Relaxed structures from a DFT study of the reaction PH3(g) + H* → PH2* + H2(g) (exchange with a surface group; the two bonds swap partners) at a surface Si atom on H-covered Si(001)-2×1, with one Ge atom just under the site

They can include metastable forms and reference structures, such as a clean host or a free molecule. Learned potentials proposed many of the starting structures, and made any amorphous part.

A slab (GeH51PSi111), relaxed in r2SCAN+rVV10 with the first 64 atoms held:
164
Lattice="15.3748 0 0 0 15.3748 0 0 0 27.5" pbc="T T F"
H 1.922 0.789 6
H 5.766 0.789 6
H 9.609 0.789 6
H 13.453 0.789 6
H 1.922 3.055 6
H 5.766 3.055 6
H 9.609 3.055 6
H 13.453 3.055 6
H 1.922 4.633 6
H 5.766 4.633 6
H 9.609 4.633 6
H 13.453 4.633 6
H 1.922 6.899 6
H 5.766 6.899 6
H 9.609 6.899 6
H 13.453 6.899 6
H 1.922 8.476 6
H 5.766 8.476 6
H 9.609 8.476 6
H 13.453 8.476 6
H 1.922 10.742 6
H 5.766 10.742 6
H 9.609 10.742 6
H 13.453 10.742 6
H 1.922 12.32 6
H 5.766 12.32 6
H 9.609 12.32 6
H 13.453 12.32 6
H 1.922 14.586 6
H 5.766 14.586 6
H 9.609 14.586 6
H 13.453 14.586 6
Si 1.922 1.922 6.968
Si 5.766 1.922 6.968
Si 9.609 1.922 6.968
Si 13.453 1.922 6.968
Si 1.922 5.766 6.968
Si 5.766 5.766 6.968
Si 9.609 5.766 6.968
Si 13.453 5.766 6.968
Si 1.922 9.609 6.968
Si 5.766 9.609 6.968
Si 9.609 9.609 6.968
Si 13.453 9.609 6.968
Si 1.922 13.453 6.968
Si 5.766 13.453 6.968
Si 9.609 13.453 6.968
Si 13.453 13.453 6.968
Si 0 1.922 8.327
Si 3.844 1.922 8.327
Si 7.687 1.922 8.327
Si 11.531 1.922 8.327
Si 0 5.766 8.327
Si 3.844 5.766 8.327
Si 7.687 5.766 8.327
Si 11.531 5.766 8.327
Si 0 9.609 8.327
Si 3.844 9.609 8.327
Si 7.687 9.609 8.327
Si 11.531 9.609 8.327
Si 0 13.453 8.327
Si 3.844 13.453 8.327
Si 7.687 13.453 8.327
Si 11.531 13.453 8.327
Si 3.879 0 9.685
Si 7.654 0 9.685
Si 11.563 0.001 9.682
Si 15.344 0.001 9.681
Si 3.875 3.843 9.683
Si 7.654 3.844 9.685
Si 11.563 3.842 9.682
Si 15.341 3.843 9.682
Si 3.876 7.689 9.685
Si 7.653 7.688 9.688
Si 11.561 7.688 9.683
Si 15.343 7.688 9.683
Si 3.879 11.53 9.687
Si 7.654 11.53 9.687
Si 11.562 11.53 9.683
Si 15.346 11.531 9.683
Si 1.923 0.001 10.956
Si 9.61 0.002 10.957
Si 1.92 3.842 10.956
Si 9.61 3.843 10.958
Si 1.922 7.691 10.96
Si 9.609 7.689 10.961
Si 1.925 11.528 10.961
Si 9.609 11.527 10.961
Si 5.767 -0.001 11.13
Si 13.454 0.003 11.117
Si 5.762 3.842 11.126
Si 13.452 3.842 11.122
Si 5.762 7.696 11.132
Si 13.452 7.685 11.12
Si 5.767 11.526 11.135
Si 13.454 11.532 11.119
Si 1.922 1.922 12.273
Si 9.611 1.922 12.276
Si 1.911 5.765 12.269
Si 9.623 5.765 12.269
Si 1.931 9.609 12.284
Si 9.605 9.608 12.284
Si 1.922 13.454 12.27
Si 9.611 13.454 12.271
Si 5.767 1.923 12.533
Si 13.455 1.92 12.522
Si 5.736 5.767 12.517
Si 13.451 5.763 12.522
Si 13.456 9.609 12.514
Si 5.767 13.45 12.533
Si 13.454 13.458 12.514
Si 5.767 9.61 12.553
Si 0.108 1.921 13.764
Si 3.733 1.923 13.77
Si 7.801 1.915 13.773
Si 11.428 1.92 13.765
Si 0.101 5.763 13.763
Si 3.717 5.765 13.764
Ge 7.781 5.765 13.795
Si 11.427 5.763 13.765
Si 0.103 9.608 13.758
Si 3.735 9.61 13.799
Si 7.801 9.616 13.796
Si 11.434 9.609 13.757
Si 0.104 13.459 13.757
Si 3.731 13.455 13.767
Si 7.803 13.453 13.769
Si 11.43 13.458 13.756
Si 0.714 0 14.984
Si 3.122 0.001 14.987
Si 0.711 3.843 14.985
Si 3.119 3.844 14.987
Si 8.425 3.811 15.016
Si 10.829 3.838 14.99
Si 0.701 7.686 14.981
Si 3.107 7.678 14.993
Si 8.439 7.713 15.02
Si 10.841 7.691 14.986
Si 0.693 11.534 14.974
Si 3.096 11.542 14.988
Si 8.438 11.542 14.987
Si 10.841 11.535 14.974
Si 8.413 15.37 14.988
Si 10.821 15.373 14.984
H 0.173 3.842 16.378
H 3.655 3.85 16.38
H 7.897 3.807 16.413
H 11.38 3.839 16.378
H 3.618 7.634 16.394
H 0.161 7.686 16.374
H 7.936 7.691 16.423
H 11.392 7.69 16.373
H 0.158 11.536 16.368
H 11.378 11.538 16.367
H 3.578 11.587 16.398
H 7.951 11.567 16.397
H 0.175 15.373 16.377
H 3.656 15.373 16.382
H 7.879 15.368 16.383
H 11.36 15.37 16.377
P 5.713 9.901 17.247
H 5.764 11.212 17.786
H 6.719 9.403 18.116
H 4.648 9.497 18.093

A slab (GeH51PSi111), relaxed in r2SCAN+rVV10 with the first 64 atoms held:
164
Lattice="15.3748 0 0 0 15.3748 0 0 0 27.5" pbc="T T F"
H 1.922 0.789 6
H 5.766 0.789 6
H 9.609 0.789 6
H 13.453 0.789 6
H 1.922 3.055 6
H 5.766 3.055 6
H 9.609 3.055 6
H 13.453 3.055 6
H 1.922 4.633 6
H 5.766 4.633 6
H 9.609 4.633 6
H 13.453 4.633 6
H 1.922 6.899 6
H 5.766 6.899 6
H 9.609 6.899 6
H 13.453 6.899 6
H 1.922 8.476 6
H 5.766 8.476 6
H 9.609 8.476 6
H 13.453 8.476 6
H 1.922 10.742 6
H 5.766 10.742 6
H 9.609 10.742 6
H 13.453 10.742 6
H 1.922 12.32 6
H 5.766 12.32 6
H 9.609 12.32 6
H 13.453 12.32 6
H 1.922 14.586 6
H 5.766 14.586 6
H 9.609 14.586 6
H 13.453 14.586 6
Si 1.922 1.922 6.968
Si 5.766 1.922 6.968
Si 9.609 1.922 6.968
Si 13.453 1.922 6.968
Si 1.922 5.766 6.968
Si 5.766 5.766 6.968
Si 9.609 5.766 6.968
Si 13.453 5.766 6.968
Si 1.922 9.609 6.968
Si 5.766 9.609 6.968
Si 9.609 9.609 6.968
Si 13.453 9.609 6.968
Si 1.922 13.453 6.968
Si 5.766 13.453 6.968
Si 9.609 13.453 6.968
Si 13.453 13.453 6.968
Si 0 1.922 8.327
Si 3.844 1.922 8.327
Si 7.687 1.922 8.327
Si 11.531 1.922 8.327
Si 0 5.766 8.327
Si 3.844 5.766 8.327
Si 7.687 5.766 8.327
Si 11.531 5.766 8.327
Si 0 9.609 8.327
Si 3.844 9.609 8.327
Si 7.687 9.609 8.327
Si 11.531 9.609 8.327
Si 0 13.453 8.327
Si 3.844 13.453 8.327
Si 7.687 13.453 8.327
Si 11.531 13.453 8.327
Si 3.877 0 9.684
Si 7.654 0 9.683
Si 11.565 0 9.682
Si 15.344 0 9.682
Si 3.876 3.843 9.684
Si 7.656 3.846 9.687
Si 11.562 3.844 9.685
Si 15.34 3.845 9.685
Si 3.876 7.688 9.684
Si 7.656 7.685 9.687
Si 11.563 7.687 9.685
Si 15.34 7.687 9.685
Si 3.877 11.531 9.684
Si 7.654 11.532 9.683
Si 11.565 11.531 9.682
Si 15.344 11.532 9.682
Si 1.923 0 10.958
Si 9.61 -0.001 10.953
Si 1.92 3.844 10.958
Si 9.611 3.848 10.965
Si 1.92 7.688 10.957
Si 9.611 7.683 10.965
Si 1.923 11.531 10.958
Si 9.61 11.532 10.953
Si 5.766 0 11.126
Si 13.456 -0.002 11.122
Si 5.764 3.843 11.127
Si 13.451 3.846 11.128
Si 5.764 7.688 11.126
Si 13.451 7.685 11.128
Si 5.766 11.531 11.126
Si 13.456 11.533 11.121
Si 1.922 1.922 12.274
Si 9.61 1.919 12.269
Si 1.914 5.766 12.273
Si 9.623 5.766 12.291
Si 1.922 9.609 12.274
Si 9.61 9.612 12.268
Si 1.923 13.453 12.274
Si 9.611 13.453 12.27
Si 5.767 1.922 12.529
Si 13.456 1.919 12.521
Si 5.742 5.766 12.524
Si 13.447 5.766 12.537
Si 5.767 9.609 12.529
Si 13.456 9.612 12.521
Si 5.767 13.453 12.527
Si 13.455 13.453 12.524
Si 0.109 1.921 13.766
Si 3.735 1.922 13.768
Si 7.801 1.914 13.764
Si 11.426 1.916 13.755
Si 0.105 5.766 13.769
Si 3.721 5.766 13.767
Ge 7.78 5.766 13.822
Si 11.425 5.766 13.797
Si 0.109 9.611 13.766
Si 3.735 9.609 13.768
Si 7.801 9.616 13.765
Si 11.426 9.615 13.754
Si 0.11 13.453 13.766
Si 3.736 13.453 13.768
Si 7.799 13.453 13.765
Si 11.424 13.453 13.763
Si 0.718 0 14.986
Si 3.126 0 14.987
Si 10.817 -0.001 14.981
Si 0.714 3.843 14.987
Si 3.122 3.843 14.987
Si 8.42 3.797 15.027
Si 10.827 3.821 14.998
Si 0.714 7.689 14.987
Si 3.121 7.689 14.988
Si 8.422 7.734 15.028
Si 10.827 7.711 14.998
Si 0.718 11.532 14.986
Si 3.126 11.531 14.987
Si 8.409 11.535 14.982
Si 10.817 11.531 14.98
Si 8.409 15.37 14.982
H 0.182 -0.001 16.38
H 3.661 0.001 16.381
H 7.875 -0.001 16.377
H 11.355 0.001 16.374
H 0.178 3.841 16.381
H 3.658 3.846 16.381
H 7.877 3.751 16.415
H 11.399 3.768 16.376
H 0.177 7.69 16.38
H 3.657 7.686 16.382
H 7.879 7.778 16.417
H 11.4 7.766 16.376
H 0.182 11.532 16.38
H 3.66 11.532 16.381
H 7.875 11.532 16.377
H 11.354 11.527 16.374
P 9.923 5.736 18.129
H 11.311 5.791 18.412
H 9.701 4.631 18.991
H 9.593 6.696 19.121

A slab (GeH51PSi111), relaxed in r2SCAN+rVV10 with the first 64 atoms held:
164
Lattice="15.3748 0 0 0 15.3748 0 0 0 27.5" pbc="T T F"
H 1.922 0.789 6
H 5.766 0.789 6
H 9.609 0.789 6
H 13.453 0.789 6
H 1.922 3.055 6
H 5.766 3.055 6
H 9.609 3.055 6
H 13.453 3.055 6
H 1.922 4.633 6
H 5.766 4.633 6
H 9.609 4.633 6
H 13.453 4.633 6
H 1.922 6.899 6
H 5.766 6.899 6
H 9.609 6.899 6
H 13.453 6.899 6
H 1.922 8.476 6
H 5.766 8.476 6
H 9.609 8.476 6
H 13.453 8.476 6
H 1.922 10.742 6
H 5.766 10.742 6
H 9.609 10.742 6
H 13.453 10.742 6
H 1.922 12.32 6
H 5.766 12.32 6
H 9.609 12.32 6
H 13.453 12.32 6
H 1.922 14.586 6
H 5.766 14.586 6
H 9.609 14.586 6
H 13.453 14.586 6
Si 1.922 1.922 6.968
Si 5.766 1.922 6.968
Si 9.609 1.922 6.968
Si 13.453 1.922 6.968
Si 1.922 5.766 6.968
Si 5.766 5.766 6.968
Si 9.609 5.766 6.968
Si 13.453 5.766 6.968
Si 1.922 9.609 6.968
Si 5.766 9.609 6.968
Si 9.609 9.609 6.968
Si 13.453 9.609 6.968
Si 1.922 13.453 6.968
Si 5.766 13.453 6.968
Si 9.609 13.453 6.968
Si 13.453 13.453 6.968
Si 0 1.922 8.327
Si 3.844 1.922 8.327
Si 7.687 1.922 8.327
Si 11.531 1.922 8.327
Si 0 5.766 8.327
Si 3.844 5.766 8.327
Si 7.687 5.766 8.327
Si 11.531 5.766 8.327
Si 0 9.609 8.327
Si 3.844 9.609 8.327
Si 7.687 9.609 8.327
Si 11.531 9.609 8.327
Si 0 13.453 8.327
Si 3.844 13.453 8.327
Si 7.687 13.453 8.327
Si 11.531 13.453 8.327
Si 3.878 0 9.684
Si 7.655 0 9.684
Si 11.565 0 9.683
Si 15.343 0 9.683
Si 3.874 3.842 9.683
Si 7.654 3.844 9.685
Si 11.564 3.843 9.683
Si 15.341 3.843 9.684
Si 3.874 7.689 9.683
Si 7.655 7.687 9.686
Si 11.563 7.688 9.684
Si 15.34 7.688 9.684
Si 3.878 11.53 9.685
Si 7.655 11.531 9.685
Si 11.564 11.531 9.684
Si 15.343 11.531 9.684
Si 1.923 0 10.958
Si 9.611 0.002 10.957
Si 1.92 3.843 10.958
Si 9.61 3.842 10.958
Si 1.92 7.688 10.958
Si 9.61 7.689 10.961
Si 1.923 11.531 10.958
Si 9.61 11.529 10.959
Si 5.766 0.001 11.127
Si 13.454 -0.001 11.124
Si 5.762 3.841 11.124
Si 13.452 3.844 11.126
Si 5.762 7.69 11.125
Si 13.451 7.687 11.127
Si 5.767 11.53 11.128
Si 13.454 11.531 11.124
Si 1.922 1.922 12.274
Si 9.612 1.922 12.276
Si 1.913 5.766 12.272
Si 9.622 5.764 12.269
Si 1.922 9.609 12.274
Si 9.611 9.609 12.281
Si 1.923 13.453 12.274
Si 9.611 13.454 12.27
Si 5.767 1.923 12.531
Si 13.455 1.92 12.525
Si 5.735 5.765 12.514
Si 13.451 5.765 12.529
Si 5.768 9.608 12.533
Si 13.454 9.611 12.527
Si 5.766 13.453 12.527
Si 13.455 13.453 12.525
Si 0.109 1.921 13.767
Si 3.734 1.922 13.769
Si 7.8 1.915 13.772
Si 11.427 1.92 13.767
Si 0.105 5.765 13.769
Si 3.721 5.766 13.767
Ge 7.779 5.763 13.793
Si 11.422 5.764 13.769
Si 0.109 9.61 13.767
Si 3.734 9.609 13.769
Si 7.799 9.617 13.778
Si 11.426 9.611 13.772
Si 0.11 13.453 13.767
Si 3.735 13.453 13.768
Si 7.799 13.455 13.762
Si 11.423 13.454 13.763
Si 0.718 0 14.987
Si 3.126 0 14.988
Si 0.714 3.843 14.988
Si 3.121 3.843 14.988
Si 8.422 3.81 15.017
Si 10.827 3.838 14.993
Si 0.713 7.688 14.988
Si 3.121 7.688 14.988
Si 8.422 7.716 15.016
Si 10.828 7.688 14.995
Si 0.718 11.531 14.987
Si 3.126 11.532 14.988
Si 8.406 11.542 14.989
Si 10.816 11.536 14.988
Si 8.408 15.369 14.986
Si 10.816 15.373 14.986
H 0.182 -0.001 16.381
H 3.661 0 16.382
H 0.177 3.841 16.381
H 3.658 3.847 16.381
H 7.892 3.804 16.412
H 11.376 3.839 16.381
H 0.177 7.689 16.381
H 3.659 7.684 16.381
H 7.883 7.708 16.408
H 11.384 7.679 16.38
H 0.182 11.531 16.381
H 3.661 11.532 16.382
H 11.358 11.547 16.38
H 7.865 11.555 16.38
H 7.872 15.367 16.38
H 11.353 15.37 16.38
H 9.687 9.749 17.512
H 7.969 9.54 18.621
P 9.317 9.11 18.725
H 9.69 10.232 19.511

A slab (GeH49PSi111), relaxed in r2SCAN+rVV10 with the first 64 atoms held:
162
Lattice="15.3748 0 0 0 15.3748 0 0 0 27.5" pbc="T T F"
H 1.922 0.789 6
H 5.766 0.789 6
H 9.609 0.789 6
H 13.453 0.789 6
H 1.922 3.055 6
H 5.766 3.055 6
H 9.609 3.055 6
H 13.453 3.055 6
H 1.922 4.633 6
H 5.766 4.633 6
H 9.609 4.633 6
H 13.453 4.633 6
H 1.922 6.899 6
H 5.766 6.899 6
H 9.609 6.899 6
H 13.453 6.899 6
H 1.922 8.476 6
H 5.766 8.476 6
H 9.609 8.476 6
H 13.453 8.476 6
H 1.922 10.742 6
H 5.766 10.742 6
H 9.609 10.742 6
H 13.453 10.742 6
H 1.922 12.32 6
H 5.766 12.32 6
H 9.609 12.32 6
H 13.453 12.32 6
H 1.922 14.586 6
H 5.766 14.586 6
H 9.609 14.586 6
H 13.453 14.586 6
Si 1.922 1.922 6.968
Si 5.766 1.922 6.968
Si 9.609 1.922 6.968
Si 13.453 1.922 6.968
Si 1.922 5.766 6.968
Si 5.766 5.766 6.968
Si 9.609 5.766 6.968
Si 13.453 5.766 6.968
Si 1.922 9.609 6.968
Si 5.766 9.609 6.968
Si 9.609 9.609 6.968
Si 13.453 9.609 6.968
Si 1.922 13.453 6.968
Si 5.766 13.453 6.968
Si 9.609 13.453 6.968
Si 13.453 13.453 6.968
Si 0 1.922 8.327
Si 3.844 1.922 8.327
Si 7.687 1.922 8.327
Si 11.531 1.922 8.327
Si 0 5.766 8.327
Si 3.844 5.766 8.327
Si 7.687 5.766 8.327
Si 11.531 5.766 8.327
Si 0 9.609 8.327
Si 3.844 9.609 8.327
Si 7.687 9.609 8.327
Si 11.531 9.609 8.327
Si 0 13.453 8.327
Si 3.844 13.453 8.327
Si 7.687 13.453 8.327
Si 11.531 13.453 8.327
Si 3.878 0.001 9.685
Si 7.655 0 9.685
Si 11.564 0.001 9.683
Si 15.343 0 9.684
Si 3.875 3.843 9.681
Si 7.655 3.844 9.686
Si 11.563 3.843 9.683
Si 15.341 3.844 9.684
Si 3.873 7.688 9.683
Si 7.654 7.686 9.686
Si 11.564 7.688 9.684
Si 15.34 7.688 9.685
Si 3.879 11.53 9.684
Si 7.656 11.53 9.685
Si 11.565 11.532 9.683
Si 15.344 11.531 9.684
Si 1.923 -0.001 10.958
Si 9.61 0.001 10.959
Si 1.921 3.844 10.958
Si 9.611 3.842 10.957
Si 1.92 7.688 10.956
Si 9.61 7.688 10.958
Si 1.923 11.532 10.958
Si 9.611 11.53 10.957
Si 5.767 0.001 11.128
Si 13.454 0 11.124
Si 5.762 3.84 11.122
Si 13.452 3.844 11.127
Si 5.761 7.689 11.125
Si 13.451 7.688 11.127
Si 5.767 11.53 11.128
Si 13.454 11.534 11.124
Si 1.922 1.922 12.273
Si 9.611 1.923 12.277
Si 1.912 5.766 12.273
Si 9.623 5.765 12.267
Si 1.922 9.609 12.274
Si 9.613 9.609 12.274
Si 1.923 13.452 12.275
Si 9.612 13.453 12.273
Si 5.766 1.923 12.531
Si 13.455 1.921 12.525
Si 5.735 5.763 12.513
Si 13.449 5.765 12.53
Si 5.767 9.607 12.532
Si 13.455 9.612 12.524
Si 5.766 13.452 12.528
Si 13.454 13.453 12.526
Si 0.109 1.92 13.765
Si 3.733 1.922 13.768
Si 7.799 1.915 13.772
Si 11.426 1.92 13.768
Si 0.104 5.765 13.768
Si 3.72 5.766 13.767
Ge 7.778 5.767 13.788
Si 11.422 5.766 13.772
Si 0.108 9.612 13.764
Si 3.735 9.609 13.769
Si 7.802 9.616 13.769
Si 11.425 9.614 13.767
Si 0.111 13.453 13.767
Si 3.735 13.452 13.768
Si 7.799 13.45 13.766
Si 11.424 13.451 13.765
Si 0.717 0 14.987
Si 3.126 0 14.987
Si 0.713 3.843 14.988
Si 3.12 3.843 14.989
Si 8.421 3.813 15.013
Si 10.825 3.839 14.992
Si 0.71 7.689 14.985
Si 3.118 7.689 14.987
Si 8.412 7.719 15.022
Si 10.819 7.695 14.989
Si 0.719 11.532 14.987
Si 3.126 11.531 14.989
Si 8.407 11.537 14.99
Si 10.816 11.532 14.99
Si 8.408 15.368 14.987
Si 10.817 15.373 14.986
H 0.183 0.001 16.381
H 3.661 -0.001 16.381
H 11.353 -0.001 16.379
H 0.177 3.843 16.381
H 3.66 3.849 16.382
H 7.893 3.804 16.41
H 11.372 3.84 16.382
H 0.177 7.689 16.38
H 3.648 7.683 16.383
H 11.357 7.693 16.382
H 0.183 11.531 16.381
H 3.663 11.531 16.382
H 7.867 11.54 16.381
H 11.355 11.533 16.382
H 7.872 15.367 16.38
H 6.322 7.588 16.822
P 7.673 7.881 17.161
H 7.974 6.529 17.487
